Relaxed structures: P4/nmm BaHBr(001) on Pc Ag2ZnSiS4(010)

7 cells of BaHBr(001) on 3 of Ag2ZnSiS4(010), with [120] along [201]; the film is strained by +4.9% and +0.7% in the plane and −2.6% along its normal. The learned potential PET-MAD placed the film on the substrate, for up to three pairs of terminations. DFT then relaxed up to 6 Å on each side of the interface, with the rest of the substrate held and the rest of the film rigid, and the same atoms of each slab alone.

The interface (36 Ag, 42 Ba, 42 Br, 42 H, 72 S, 18 Si and 18 Zn atoms), relaxed in r2SCAN+rVV10:
270
Lattice="-6.4669 7.8577 0 -12.7392 -7.8577 0 0 0 53.76" pbc="T T F"
S -15.449 -1.639 7.298
S -9.046 -1.639 7.298
S -9.111 6.219 7.298
S -15.165 1.838 7.622
S -8.763 1.838 7.622
S -2.361 1.838 7.622
Ag -13.211 -2.028 8.177
Ag -6.809 -2.028 8.177
S -18.124 0.064 8.224
S -11.722 0.064 8.224
S -5.319 0.064 8.224
Ag -6.874 5.83 8.177
Zn -12.985 -5.975 8.362
Si -15.968 0.031 8.437
Si -9.566 0.031 8.437
Si -3.164 0.031 8.437
Zn -13.05 1.883 8.362
Zn -6.648 1.883 8.362
Ag -15.791 -3.739 8.65
Ag -9.389 -3.739 8.65
Ag -9.454 4.118 8.65
S -11.993 -4.028 8.995
S -12.057 3.829 8.995
S -5.655 3.829 8.995
S -15.353 -0.019 10.524
S -8.951 -0.02 10.524
S -2.549 -0.02 10.524
Ag -12.804 -0.023 10.578
Ag -6.402 -0.023 10.578
Ag -6.467 7.834 10.578
Si -12.731 -3.871 11.001
Si -6.329 -3.871 11.001
Si -6.394 3.987 11.001
S -14.862 -3.784 11.07
S -8.46 -3.784 11.07
S -8.525 4.074 11.07
Ag -9.653 -5.877 11.835
S -11.888 -2.1 11.825
S -5.486 -2.1 11.825
Zn -15.95 -1.864 11.775
Zn -9.548 -1.864 11.775
Zn -3.146 -1.864 11.775
Ag -9.718 1.981 11.835
Ag -3.316 1.981 11.835
S -5.551 5.757 11.825
S -12.144 -5.686 11.97
S -12.209 2.172 11.97
S -5.807 2.172 11.97
S -15.363 -1.73 14.047
S -8.961 -1.73 14.047
S -9.026 6.128 14.047
Zn -12.763 -5.831 14.22
Ag -12.88 -1.953 14.181
Ag -6.478 -1.953 14.181
S -15.152 1.79 14.204
S -8.75 1.79 14.204
S -2.348 1.79 14.204
Zn -12.828 2.027 14.22
Zn -6.426 2.027 14.22
Ag -6.543 5.905 14.181
S -18.115 0.139 14.972
S -11.713 0.139 14.972
S -5.311 0.139 14.972
Si -15.989 0.037 15.071
Si -9.587 0.037 15.071
Si -3.185 0.037 15.071
Ag -9.57 -3.929 15.275
Ag -9.635 3.929 15.275
Ag -3.233 3.929 15.275
S -12.091 -3.986 15.447
S -12.156 3.872 15.447
S -5.754 3.872 15.447
S -15.325 -0.057 17.098
S -8.923 -0.057 17.098
S -2.521 -0.057 17.098
Ag -12.804 0 17.27
Ag -6.402 0 17.27
Ag 0 0 17.27
Si -12.756 -3.892 17.474
Si -6.354 -3.892 17.474
Si -6.419 3.966 17.474
S -14.882 -3.79 17.573
S -8.48 -3.79 17.573
S -8.545 4.068 17.573
S -11.918 -2.139 18.341
S -5.516 -2.139 18.341
Zn -15.996 -1.902 18.325
Zn -9.594 -1.902 18.325
Zn -3.192 -1.902 18.325
S -5.581 5.719 18.341
Ag -9.647 -5.882 18.364
Ag -9.712 1.976 18.364
Ag -3.31 1.976 18.364
S -12.13 -5.658 18.498
S -12.194 2.199 18.498
S -5.792 2.199 18.498
S -15.374 -1.719 20.561
S -8.945 -1.724 20.571
S -9.085 6.084 20.594
Zn -12.743 -5.809 20.748
Ag -12.907 -1.907 20.707
Ag -6.458 -1.877 20.704
S -15.149 1.814 20.747
S -2.336 1.783 20.712
S -8.741 1.852 20.723
Ag -6.589 5.946 20.693
Zn -12.817 2.071 20.761
Zn -6.404 2.054 20.77
S -11.677 0.165 21.422
S -18.123 0.15 21.485
Si -15.998 0.049 21.589
Si -3.189 0.044 21.573
Si -9.552 0.068 21.555
S -5.317 0.178 21.591
Ag -3.337 3.934 21.704
S -12.075 -3.943 21.91
Ag -9.546 -3.928 21.912
S -12.186 3.925 21.982
Ag -9.624 3.895 22.025
S -5.838 3.922 22.008
S -15.309 -0.097 23.606
S -2.456 -0.147 23.577
S -8.862 -0.002 23.577
Ag -12.761 -0.102 23.694
Ag -12.649 -7.767 23.866
Si -12.764 -3.964 23.937
S -14.912 -3.97 23.974
Si -6.409 -3.915 24.031
Ag -6.291 0.131 24.028
Si -6.339 3.986 24.103
S -8.536 -3.656 24.239
Zn -9.881 5.743 24.162
Ag -10.126 1.987 24.415
S -8.512 3.961 24.379
Ag -9.74 -5.835 24.531
Zn -15.974 -2.067 24.626
Zn -9.823 -1.785 24.667
Ag -3.433 1.834 24.74
S -12.069 -2.203 24.93
S -5.533 -2.178 24.93
S -5.516 5.796 24.878
S -12.489 2.11 24.988
S -12.152 -5.605 25.068
S -5.781 2.309 25.242
Br -15.148 -1.899 27.044
Br -9.874 -0.783 27.039
Br -1.752 1.023 27.261
Br -9.393 -5.53 27.454
Br -5.857 0.03 27.716
Br -11.176 3.547 27.779
Br -6.991 4.649 27.798
Ba -12.271 -3.867 28.129
Ba -13.105 0.767 28.3
Ba -17.884 -0.46 28.377
Ba -4.198 2.889 28.446
Ba -7.562 -2.699 28.522
Ba -8.534 1.849 28.654
Ba -3.162 -1.569 28.772
H -12.685 -1.584 29.528
H -14.516 -4.293 29.619
H -11.859 -6.029 29.651
H -10.019 -3.229 29.665
H -15.462 0.076 29.727
H -10.897 1.093 29.784
H -13.66 2.858 29.812
H -4.466 5.232 29.758
H -8.208 -0.505 29.88
H -3.615 0.761 29.945
H -6.307 2.372 29.942
H -7.28 6.973 29.906
H -5.444 -2.161 30
H -9.079 4.027 30.063
Ba -9.507 -5.516 31.088
Ba -14.98 -2.104 31.145
Ba -10.454 -1.063 31.198
Ba -5.888 0.113 31.237
Ba -1.325 1.319 31.182
Ba -11.386 3.427 31.211
Ba -6.791 4.653 31.213
Br -12.244 -3.81 32.235
Br -7.681 -2.688 32.235
Br -3.117 -1.565 32.235
Br -17.759 -0.443 32.235
Br -13.196 0.68 32.235
Br -8.632 1.802 32.235
Br -4.069 2.925 32.235
Br -9.487 -5.494 34.518
Br -15.002 -2.127 34.518
Br -10.438 -1.004 34.518
Br -5.875 0.119 34.518
Br -1.311 1.241 34.518
Br -11.39 3.486 34.518
Br -6.827 4.609 34.518
Ba -12.244 -3.811 35.576
Ba -7.681 -2.688 35.576
Ba -3.117 -1.566 35.576
Ba -17.759 -0.443 35.576
Ba -13.196 0.679 35.576
Ba -8.632 1.802 35.576
Ba -4.069 2.925 35.576
H -11.769 -6.056 36.944
H -12.72 -1.566 36.944
H -8.157 -0.443 36.944
H -3.593 0.679 36.944
H -13.672 2.924 36.944
H -9.108 4.047 36.944
H -4.545 5.169 36.944
H -14.526 -4.372 36.953
H -9.963 -3.25 36.953
H -5.399 -2.127 36.953
H -15.478 0.118 36.953
H -10.914 1.24 36.953
H -6.351 2.363 36.953
H -7.302 6.853 36.953
Ba -9.486 -5.494 38.32
Ba -15.001 -2.127 38.32
Ba -10.438 -1.004 38.32
Ba -5.874 0.118 38.32
Ba -1.31 1.241 38.32
Ba -11.389 3.486 38.32
Ba -6.826 4.608 38.32
Br -12.244 -3.81 39.378
Br -7.681 -2.688 39.378
Br -3.117 -1.565 39.378
Br -17.759 -0.443 39.378
Br -13.196 0.68 39.378
Br -8.632 1.802 39.378
Br -4.069 2.925 39.378
Br -9.487 -5.494 41.662
Br -15.002 -2.127 41.662
Br -10.438 -1.004 41.662
Br -5.875 0.119 41.662
Br -1.311 1.241 41.662
Br -11.39 3.486 41.662
Br -6.827 4.609 41.662
Ba -12.243 -3.806 42.702
Ba -7.679 -2.684 42.702
Ba -3.116 -1.561 42.702
Ba -17.758 -0.439 42.702
Ba -13.195 0.684 42.702
Ba -8.631 1.806 42.702
Ba -4.067 2.929 42.702
H -11.771 -6.055 44.046
H -12.722 -1.565 44.046
H -8.159 -0.442 44.046
H -3.595 0.68 44.046
H -13.674 2.925 44.046
H -9.11 4.048 44.046
H -4.547 5.17 44.046
H -14.527 -4.372 44.052
H -9.964 -3.25 44.052
H -5.4 -2.127 44.052
H -15.479 0.118 44.052
H -10.915 1.24 44.052
H -6.352 2.363 44.052
H -7.303 6.853 44.052
Ba -9.486 -5.489 45.391
Ba -15.001 -2.121 45.391
Ba -10.438 -0.999 45.391
Ba -5.874 0.124 45.391
Ba -1.31 1.246 45.391
Ba -11.389 3.491 45.391
Ba -6.826 4.614 45.391
Br -12.246 -3.809 46.507
Br -7.682 -2.687 46.507
Br -3.118 -1.564 46.507
Br -17.761 -0.442 46.507
Br -13.197 0.681 46.507
Br -8.634 1.803 46.507
Br -4.07 2.926 46.507

The strained slab of P4/nmm BaHBr(001) alone (42 Ba, 42 Br and 42 H atoms), relaxed in r2SCAN+rVV10:
126
Lattice="-6.4669 7.8577 0 -12.7392 -7.8577 0 0 0 33.6" pbc="T T F"
Br -9.477 -5.506 7.243
Br -14.993 -2.138 7.243
Br -10.429 -1.016 7.243
Br -5.865 0.107 7.243
Br -1.302 1.23 7.243
Br -11.381 3.475 7.243
Br -6.817 4.597 7.243
Ba -12.233 -3.816 8.359
Ba -7.669 -2.694 8.359
Ba -3.106 -1.571 8.359
Ba -17.748 -0.449 8.359
Ba -13.185 0.674 8.359
Ba -8.621 1.796 8.359
Ba -4.057 2.919 8.359
H -11.758 -6.067 9.696
H -14.519 -4.382 9.702
H -9.955 -3.26 9.702
H -5.391 -2.137 9.702
H -12.71 -1.577 9.696
H -8.146 -0.454 9.696
H -15.47 0.108 9.702
H -3.583 0.668 9.696
H -10.907 1.23 9.702
H -6.343 2.353 9.702
H -13.662 2.913 9.696
H -9.098 4.036 9.696
H -4.534 5.159 9.696
H -7.295 6.843 9.702
Ba -9.476 -5.5 11.043
Ba -14.991 -2.132 11.043
Ba -10.428 -1.01 11.043
Ba -5.864 0.113 11.043
Ba -1.301 1.235 11.043
Ba -11.379 3.48 11.043
Ba -6.816 4.603 11.043
Br -12.235 -3.823 12.084
Br -7.672 -2.701 12.084
Br -3.108 -1.578 12.084
Br -17.751 -0.456 12.084
Br -13.187 0.667 12.084
Br -8.623 1.79 12.084
Br -4.06 2.912 12.084
Br -9.478 -5.507 14.368
Br -14.993 -2.139 14.368
Br -10.43 -1.017 14.368
Br -5.866 0.106 14.368
Br -1.303 1.228 14.368
Br -11.381 3.473 14.368
Br -6.818 4.596 14.368
Ba -12.235 -3.823 15.425
Ba -7.672 -2.701 15.425
Ba -3.108 -1.578 15.425
Ba -17.751 -0.456 15.425
Ba -13.187 0.667 15.425
Ba -8.623 1.789 15.425
Ba -4.06 2.912 15.425
H -11.76 -6.069 16.793
H -14.518 -4.385 16.802
H -9.954 -3.263 16.802
H -5.39 -2.14 16.802
H -12.712 -1.579 16.793
H -8.148 -0.456 16.793
H -15.469 0.105 16.802
H -3.584 0.666 16.793
H -10.906 1.228 16.802
H -6.342 2.35 16.802
H -13.663 2.912 16.793
H -9.1 4.034 16.793
H -4.536 5.157 16.793
H -7.294 6.84 16.802
Ba -9.477 -5.507 18.17
Ba -14.992 -2.14 18.17
Ba -10.429 -1.017 18.17
Ba -5.865 0.105 18.17
Ba -1.302 1.228 18.17
Ba -11.381 3.473 18.17
Ba -6.817 4.596 18.17
Br -12.235 -3.823 19.228
Br -7.672 -2.701 19.228
Br -3.108 -1.578 19.228
Br -17.751 -0.456 19.228
Br -13.187 0.667 19.228
Br -8.623 1.79 19.228
Br -4.06 2.912 19.228
Br -9.478 -5.507 21.511
Br -14.993 -2.139 21.511
Br -10.43 -1.017 21.511
Br -5.866 0.106 21.511
Br -1.303 1.228 21.511
Br -11.381 3.473 21.511
Br -6.818 4.596 21.511
Ba -12.234 -3.819 22.551
Ba -7.671 -2.696 22.551
Ba -3.107 -1.574 22.551
Ba -17.75 -0.451 22.551
Ba -13.186 0.671 22.551
Ba -8.622 1.794 22.551
Ba -4.059 2.916 22.551
H -11.762 -6.068 23.895
H -14.519 -4.385 23.901
H -9.955 -3.262 23.901
H -5.391 -2.14 23.901
H -12.714 -1.578 23.895
H -8.15 -0.455 23.895
H -15.47 0.105 23.901
H -3.586 0.667 23.895
H -10.907 1.228 23.901
H -6.343 2.35 23.901
H -13.665 2.913 23.895
H -9.102 4.035 23.895
H -4.538 5.158 23.895
H -7.295 6.84 23.901
Ba -9.477 -5.502 25.24
Ba -14.993 -2.134 25.24
Ba -10.429 -1.012 25.24
Ba -5.865 0.111 25.24
Ba -1.302 1.233 25.24
Ba -11.381 3.478 25.24
Ba -6.817 4.601 25.24
Br -12.237 -3.822 26.357
Br -7.673 -2.7 26.357
Br -3.11 -1.577 26.357
Br -17.752 -0.454 26.357
Br -13.189 0.668 26.357
Br -8.625 1.79 26.357
Br -4.061 2.913 26.357
